Relaxed structures: Mg(0001) on N-ended Ta2N(−12−11) (ε-Fe2N structure)

The metal film is strained to fit the substrate, and the learned potential PET-MAD placed it. DFT then relaxed the substrate's upper half and the film's two nearest planes, with the rest of the film rigid.

The substrate's slab alone (24 N and 48 Ta atoms), relaxed in r2SCAN+rVV10:
72
Lattice="-5.7922 7.0747 0 -8.6411 -7.0747 0 0 0 28.3978" pbc="T T F"
N -8.851 -5.278 5.5
N -12.713 -0.562 5.501
N -5.496 -0.562 5.501
N -7.427 1.796 5.5
Ta -8.592 -3.21 5.649
Ta -10.634 -0.716 5.649
Ta -3.417 -0.716 5.649
Ta -7.167 3.865 5.649
Ta -12.475 1.602 5.676
Ta -5.259 1.602 5.676
Ta -5.735 -2.687 5.88
Ta -9.558 1.981 5.88
Ta -2.342 1.981 5.88
Ta -4.311 4.387 5.88
Ta -7.58 -0.298 5.95
Ta -0.363 -0.298 5.95
N -9.099 -1.541 6.813
N -1.882 -1.541 6.813
Ta -8.698 -5.167 7.843
Ta -10.605 -2.775 7.81
Ta -3.389 -2.775 7.81
Ta -12.574 -0.433 7.844
Ta -5.357 -0.433 7.844
Ta -7.274 1.908 7.843
N -5.528 -2.589 7.971
N -9.42 2.165 7.97
N -2.204 2.165 7.97
N -4.104 4.486 7.971
Ta -7.668 -2.338 8.197
Ta -9.597 0.018 8.198
Ta -2.381 0.018 8.198
Ta -11.54 2.368 8.208
Ta -4.323 2.368 8.208
Ta -6.243 4.736 8.197
N -7.217 -5.908 9.18
N -5.792 1.166 9.18
Ta -5.346 -2.418 10.13
Ta -9.217 2.31 10.13
Ta -2 2.31 10.13
Ta -3.922 4.657 10.13
Ta -7.249 -0.027 10.2
Ta -0.033 -0.027 10.2
N -7.47 -2.146 10.374
N -9.37 0.175 10.374
N -2.153 0.175 10.374
N -6.046 4.929 10.374
Ta -7.627 -4.297 10.512
Ta -9.603 -1.954 10.54
Ta -2.386 -1.954 10.54
Ta -11.509 0.445 10.512
Ta -4.293 0.445 10.512
Ta -6.203 2.778 10.512
N -11.124 -3.199 11.489
N -3.907 -3.199 11.489
Ta -5.411 -4.43 12.395
Ta -3.986 2.645 12.395
Ta -7.275 -2.021 12.537
Ta -9.209 0.342 12.537
Ta -1.992 0.342 12.537
Ta -5.85 5.054 12.537
Ta -9.568 -4.039 12.614
Ta -11.64 -1.508 12.614
Ta -4.424 -1.508 12.614
Ta -8.143 3.036 12.614
Ta -7.734 -6.333 12.798
N -7.48 -4.163 12.835
N -11.35 0.563 12.835
N -4.133 0.563 12.835
Ta -6.31 0.742 12.798
N -6.056 2.912 12.835
N -7.737 -0.426 13.645
N -0.52 -0.426 13.645

The strained film alone (48 Mg atoms), relaxed in r2SCAN+rVV10:
48
Lattice="-5.7922 7.0747 0 -8.6411 -7.0747 0 0 0 28.3978" pbc="T T F"
Mg -8.94 -3.413 15.791
Mg -5.815 -2.824 15.791
Mg -10.871 -1.055 15.791
Mg -7.745 -0.466 15.791
Mg -4.62 0.124 15.791
Mg -1.494 0.713 15.791
Mg -12.802 1.303 15.791
Mg -9.676 1.893 15.791
Mg -6.55 2.482 15.791
Mg -3.425 3.072 15.791
Mg -8.481 4.84 15.791
Mg -5.355 5.43 15.791
Mg -8.756 -5.23 18.427
Mg -10.687 -2.872 18.427
Mg -7.561 -2.282 18.427
Mg -4.435 -1.693 18.427
Mg -12.617 -0.514 18.427
Mg -9.492 0.076 18.427
Mg -6.366 0.665 18.427
Mg -3.24 1.255 18.427
Mg -11.423 2.434 18.427
Mg -8.297 3.024 18.427
Mg -5.171 3.613 18.427
Mg -7.102 5.971 18.427
Mg -8.95 -3.422 21.056
Mg -5.824 -2.832 21.056
Mg -10.881 -1.063 21.056
Mg -7.755 -0.474 21.056
Mg -4.629 0.116 21.056
Mg -1.504 0.705 21.056
Mg -12.811 1.295 21.056
Mg -9.686 1.884 21.056
Mg -6.56 2.474 21.056
Mg -3.434 3.064 21.056
Mg -8.491 4.832 21.056
Mg -5.365 5.422 21.056
Mg -8.705 -5.19 23.619
Mg -10.635 -2.832 23.619
Mg -7.51 -2.242 23.619
Mg -4.384 -1.653 23.619
Mg -12.566 -0.474 23.619
Mg -9.44 0.116 23.619
Mg -6.315 0.705 23.619
Mg -3.189 1.295 23.619
Mg -11.371 2.474 23.619
Mg -8.246 3.064 23.619
Mg -5.12 3.653 23.619
Mg -7.051 6.011 23.619
